Relaxed structures from a DFT study of gaseous AlHMe2; name: hydridodimethylaluminium (DMAH)

They can include metastable forms and fragments. An ion may have rearranged or come apart. Learned potentials proposed many of the starting structures.

The neutral form of AlHMe2 (1 Al, 2 C and 7 H atoms, singlet), relaxed in ωB97X-D3(BJ):
10
pbc="F F F"
Al -0.494 -0.437 -0.305
H -1.603 -1.368 -0.965
C -0.992 0.686 1.215
H -1.898 1.264 1.005
H -0.205 1.384 1.51
H -1.225 0.064 2.089
C 1.323 -0.419 -1.026
H 2.073 -0.396 -0.228
H 1.541 -1.269 -1.676
H 1.48 0.491 -1.619

The cation of AlHMe2 (1 Al, 2 C and 7 H atoms, charge +1, doublet), relaxed in ωB97X-D3(BJ):
10
pbc="F F F"
Al -0.524 -0.686 -0.471
H -1.87 -1.453 -0.637
C -0.933 0.767 1.229
H -1.761 1.27 0.726
H 0 1.307 1.353
H -1.185 -0.006 1.956
C 1.299 -0.344 -0.96
H 1.975 -0.523 -0.12
H 1.569 -1.019 -1.78
H 1.43 0.688 -1.297

The anion of AlHMe2 (1 Al, 2 C and 7 H atoms, charge -1, doublet), relaxed in ωB97X-D3(BJ):
10
pbc="F F F"
Al -0.327 -0.911 0.044
H -1.527 -1.424 -0.955
C -0.97 0.59 1.23
H -1.236 1.467 0.621
H -0.199 0.909 1.942
H -1.859 0.313 1.81
C 1.292 -0.33 -1.013
H 2.122 -0.033 -0.361
H 1.662 -1.119 -1.678
H 1.042 0.538 -1.641
